Relaxed structures: Fm-3m PbF2(111) on R-3m Sb2Te2Se(0001)

7 cells of PbF2(111) on 7 of Sb2Te2Se(0001), with [3-2-1] along [41-50]; the film is strained by +0.8% and +0.8% in the plane and −0.8% along its normal. The learned potential PET-MAD placed the film on the substrate, for up to three pairs of terminations. DFT then relaxed up to 6 Å on each side of the interface, with the rest of the substrate held and the rest of the film rigid, and the same atoms of each slab alone.

The interface (84 F, 42 Pb, 42 Sb, 21 Se and 42 Te atoms), relaxed in r2SCAN+rVV10:
231
Lattice="-2.0995 10.9095 0 -8.3982 -7.273 0 0 0 64" pbc="T T F"
Te -6.294 -3.638 7.767
Te -8.393 -0.001 7.767
Te -4.194 -0.001 7.767
Te -10.493 3.635 7.767
Te -6.294 3.635 7.767
Te -2.095 3.635 7.767
Te -4.194 7.272 7.767
Sb -8.395 -2.423 9.49
Sb -4.195 -2.423 9.49
Sb -6.295 1.214 9.49
Sb -2.096 1.213 9.49
Sb -8.395 4.85 9.49
Sb -4.195 4.85 9.49
Sb -2.096 8.486 9.49
Se -8.392 -4.846 11.287
Se -6.293 -1.21 11.287
Se -2.094 -1.21 11.287
Se -8.392 2.427 11.287
Se -4.193 2.427 11.287
Se -6.293 6.063 11.287
Se -2.094 6.063 11.287
Sb -6.299 -3.637 13.08
Sb -8.398 0 13.08
Sb -4.199 0 13.08
Sb 0 0 13.08
Sb -6.299 3.636 13.08
Sb -2.1 3.636 13.08
Sb -4.199 7.273 13.08
Te -8.398 -2.424 14.815
Te -4.199 -2.424 14.815
Te -6.299 1.212 14.815
Te -2.099 1.212 14.815
Te -8.398 4.849 14.815
Te -4.199 4.849 14.815
Te -2.099 8.485 14.815
Te -8.398 -4.849 17.924
Te -6.299 -1.212 17.924
Te -2.1 -1.212 17.924
Te -8.398 2.424 17.924
Te -4.199 2.424 17.924
Te -6.299 6.061 17.924
Te -2.099 6.061 17.924
Sb -6.299 -3.637 19.658
Sb -8.398 0 19.658
Sb -4.199 0 19.658
Sb 0 0 19.658
Sb -6.299 3.636 19.658
Sb -2.1 3.636 19.658
Sb -4.199 7.273 19.658
Se -8.398 -2.424 21.44
Se -4.199 -2.424 21.44
Se -6.299 1.212 21.44
Se -2.099 1.212 21.44
Se -8.398 4.849 21.44
Se -4.199 4.849 21.44
Se -2.099 8.485 21.44
Sb -8.398 -4.849 23.221
Sb -6.299 -1.212 23.221
Sb -2.1 -1.212 23.221
Sb -8.398 2.424 23.221
Sb -4.199 2.424 23.221
Sb -6.299 6.061 23.221
Sb -2.099 6.061 23.221
Te -6.299 -3.637 24.955
Te -8.398 0 24.955
Te -4.199 0 24.955
Te 0 0 24.955
Te -6.299 3.636 24.955
Te -2.1 3.636 24.955
Te -4.199 7.273 24.955
Te -8.398 -2.424 28.064
Te -4.199 -2.424 28.064
Te -6.299 1.212 28.064
Te -2.099 1.212 28.064
Te -8.398 4.849 28.064
Te -4.199 4.849 28.064
Te -2.099 8.485 28.064
Sb -8.398 -4.849 29.799
Sb -6.299 -1.212 29.799
Sb -2.1 -1.212 29.799
Sb -8.398 2.424 29.799
Sb -4.199 2.424 29.799
Sb -6.299 6.061 29.799
Sb -2.099 6.061 29.799
Se -8.398 -7.268 31.599
Se -6.291 -3.637 31.593
Se -8.403 -0.009 31.59
Se -4.197 0.003 31.554
Se -6.299 3.634 31.593
Se -2.104 3.65 31.595
Se -4.184 7.275 31.596
Sb -8.395 -2.408 33.368
Sb -4.21 -2.428 33.398
Sb -6.292 1.223 33.407
Sb -2.091 1.21 33.394
Sb -4.189 4.847 33.368
Sb -8.393 4.85 33.378
Sb -2.111 8.492 33.365
Te -8.395 -4.851 35.104
Te -6.294 -1.225 35.127
Te -2.081 -1.214 35.117
Te -8.387 2.407 35.102
Te -4.199 2.429 35.124
Te -6.287 6.07 35.112
Te -2.087 6.059 35.095
F -7.217 -3.618 38.078
F -3.358 -2.103 38.122
F -6.627 0.553 38.095
F -2.695 2.057 38.113
F -9.941 3.125 38.079
F -6.012 4.652 38.103
F -2.127 6.245 38.307
Pb -8.722 -5.537 38.73
Pb -4.826 -3.985 38.727
Pb -8.113 -1.39 38.72
Pb -4.236 0.17 38.708
Pb -7.531 2.77 38.718
Pb -3.635 4.318 38.735
Pb -3.027 8.509 38.734
F -5.747 -1.722 39.606
F -1.836 -0.185 39.608
F -9.011 0.913 39.612
F -5.108 2.414 39.614
F -1.184 3.967 39.619
F -8.424 5.019 39.619
F -4.564 6.568 39.617
F -8.125 -1.382 41.138
F -4.234 0.17 41.133
F -3.625 4.324 41.143
F -8.728 -5.549 41.191
F -4.838 -3.97 41.179
F -7.508 2.765 41.176
F -3.03 8.484 41.151
Pb -5.722 -1.732 42.057
Pb -1.832 -0.164 42.056
Pb -9.026 0.869 42.055
Pb -5.13 2.418 42.057
Pb -1.224 3.979 42.058
Pb -8.425 5.016 42.062
Pb -4.531 6.581 42.057
F -7.226 -3.637 42.898
F -3.327 -2.079 42.898
F -6.626 0.519 42.898
F -2.727 2.077 42.898
F -9.925 3.116 42.898
F -6.026 4.675 42.898
F -2.127 6.234 42.898
F -5.726 -1.732 44.607
F -1.827 -0.174 44.607
F -9.025 0.865 44.607
F -5.126 2.424 44.607
F -1.227 3.982 44.607
F -8.425 5.021 44.607
F -4.526 6.58 44.607
Pb -7.225 -3.638 45.442
Pb -3.326 -2.079 45.442
Pb -6.625 0.518 45.442
Pb -2.726 2.076 45.442
Pb -9.924 3.115 45.442
Pb -6.025 4.674 45.442
Pb -2.126 6.233 45.442
F -8.725 -5.542 46.273
F -4.826 -3.983 46.273
F -8.126 -1.386 46.273
F -4.226 0.173 46.273
F -7.526 2.77 46.273
F -3.627 4.329 46.273
F -3.027 8.485 46.273
F -7.226 -3.637 47.982
F -3.326 -2.078 47.982
F -6.626 0.519 47.982
F -2.727 2.078 47.982
F -9.925 3.117 47.982
F -6.026 4.675 47.982
F -2.127 6.234 47.982
Pb -8.725 -5.543 48.817
Pb -4.825 -3.984 48.817
Pb -8.125 -1.387 48.817
Pb -4.226 0.172 48.817
Pb -7.525 2.769 48.817
Pb -3.626 4.328 48.817
Pb -3.026 8.484 48.817
F -5.726 -1.732 49.648
F -1.827 -0.174 49.648
F -9.025 0.865 49.648
F -5.126 2.424 49.648
F -1.227 3.982 49.648
F -8.425 5.021 49.648
F -4.526 6.58 49.648
F -8.725 -5.542 51.358
F -4.826 -3.983 51.358
F -8.125 -1.386 51.358
F -4.226 0.173 51.358
F -7.526 2.77 51.358
F -3.626 4.329 51.358
F -3.026 8.485 51.358
Pb -5.729 -1.731 52.211
Pb -1.83 -0.173 52.211
Pb -9.028 0.866 52.211
Pb -5.129 2.425 52.211
Pb -1.23 3.983 52.211
Pb -8.429 5.022 52.211
Pb -4.529 6.581 52.211
F -7.226 -3.637 53.13
F -3.327 -2.078 53.13
F -6.626 0.519 53.13
F -2.727 2.078 53.13
F -9.925 3.117 53.13
F -6.026 4.675 53.13
F -2.127 6.234 53.13
F -5.725 -1.729 54.657
F -1.826 -0.171 54.657
F -9.024 0.868 54.657
F -5.125 2.427 54.657
F -1.226 3.986 54.657
F -8.425 5.024 54.657
F -4.526 6.583 54.657
Pb -7.232 -3.634 55.569
Pb -3.333 -2.076 55.569
Pb -6.632 0.522 55.569
Pb -2.733 2.08 55.569
Pb -9.931 3.119 55.569
Pb -6.032 4.678 55.569
Pb -2.133 6.236 55.569
F -8.724 -5.535 56.192
F -4.825 -3.976 56.192
F -8.124 -1.379 56.192
F -4.225 0.18 56.192
F -7.524 2.777 56.192
F -3.625 4.336 56.192
F -3.026 8.492 56.192

The strained slab of Fm-3m PbF2(111) alone (84 F and 42 Pb atoms), relaxed in r2SCAN+rVV10:
126
Lattice="-2.0995 10.9095 0 -8.3982 -7.273 0 0 0 32" pbc="T T F"
F -7.222 -3.632 6.973
F -3.325 -2.075 6.991
F -6.623 0.522 6.987
F -2.721 2.081 6.986
F -9.923 3.119 6.983
F -6.021 4.681 6.988
F -2.125 6.236 6.976
Pb -8.723 -5.536 7.596
Pb -4.827 -3.978 7.596
Pb -8.123 -1.383 7.592
Pb -4.225 0.177 7.601
Pb -7.524 2.774 7.584
Pb -3.623 4.328 7.595
Pb -3.028 8.486 7.603
F -5.724 -1.728 8.487
F -1.821 -0.168 8.488
F -9.015 0.873 8.485
F -5.128 2.434 8.485
F -1.224 3.989 8.484
F -8.419 5.022 8.481
F -4.524 6.574 8.483
F -8.723 -5.54 10.018
F -4.826 -3.98 10.022
F -8.117 -1.383 10.016
F -4.224 0.174 10.025
F -7.519 2.77 10.009
F -3.623 4.33 10.016
F -3.023 8.491 10.028
Pb -5.722 -1.729 10.929
Pb -1.827 -0.17 10.93
Pb -9.022 0.867 10.929
Pb -5.123 2.424 10.927
Pb -1.223 3.986 10.925
Pb -8.425 5.023 10.925
Pb -4.525 6.582 10.927
F -7.223 -3.635 11.77
F -3.324 -2.077 11.77
F -6.623 0.521 11.77
F -2.724 2.079 11.77
F -9.923 3.118 11.77
F -6.024 4.677 11.77
F -2.124 6.235 11.77
F -5.723 -1.73 13.479
F -1.824 -0.172 13.479
F -9.023 0.867 13.479
F -5.123 2.426 13.479
F -1.224 3.984 13.479
F -8.423 5.023 13.479
F -4.524 6.582 13.479
Pb -7.222 -3.636 14.314
Pb -3.323 -2.078 14.314
Pb -6.622 0.52 14.314
Pb -2.723 2.078 14.314
Pb -9.922 3.117 14.314
Pb -6.023 4.676 14.314
Pb -2.124 6.234 14.314
F -8.723 -5.54 15.145
F -4.824 -3.982 15.145
F -8.123 -1.384 15.145
F -4.224 0.175 15.145
F -7.523 2.772 15.145
F -3.624 4.331 15.145
F -3.024 8.487 15.145
F -7.223 -3.635 16.854
F -3.324 -2.076 16.854
F -6.623 0.521 16.854
F -2.724 2.079 16.854
F -9.922 3.119 16.854
F -6.023 4.677 16.854
F -2.124 6.236 16.854
Pb -8.722 -5.541 17.689
Pb -4.823 -3.982 17.689
Pb -8.122 -1.385 17.689
Pb -4.223 0.174 17.689
Pb -7.522 2.771 17.689
Pb -3.623 4.33 17.689
Pb -3.023 8.486 17.689
F -5.724 -1.73 18.52
F -1.824 -0.172 18.52
F -9.023 0.867 18.52
F -5.124 2.426 18.52
F -1.225 3.984 18.52
F -8.423 5.023 18.52
F -4.524 6.582 18.52
F -8.723 -5.54 20.229
F -4.824 -3.981 20.229
F -8.123 -1.384 20.229
F -4.224 0.175 20.229
F -7.523 2.772 20.229
F -3.624 4.331 20.229
F -3.024 8.487 20.229
Pb -5.727 -1.729 21.083
Pb -1.828 -0.171 21.083
Pb -9.026 0.868 21.083
Pb -5.127 2.427 21.083
Pb -1.228 3.985 21.083
Pb -8.426 5.024 21.083
Pb -4.527 6.583 21.083
F -7.223 -3.635 22.002
F -3.324 -2.076 22.002
F -6.624 0.521 22.002
F -2.724 2.08 22.002
F -9.923 3.119 22.002
F -6.024 4.677 22.002
F -2.125 6.236 22.002
F -5.723 -1.727 23.529
F -1.824 -0.169 23.529
F -9.022 0.87 23.529
F -5.123 2.429 23.529
F -1.224 3.987 23.529
F -8.422 5.026 23.529
F -4.523 6.585 23.529
Pb -7.229 -3.632 24.441
Pb -3.33 -2.074 24.441
Pb -6.629 0.524 24.441
Pb -2.73 2.082 24.441
Pb -9.929 3.121 24.441
Pb -6.03 4.68 24.441
Pb -2.131 6.238 24.441
F -8.722 -5.533 25.064
F -4.823 -3.974 25.064
F -8.122 -1.377 25.064
F -4.223 0.182 25.064
F -7.522 2.779 25.064
F -3.623 4.338 25.064
F -3.023 8.494 25.064
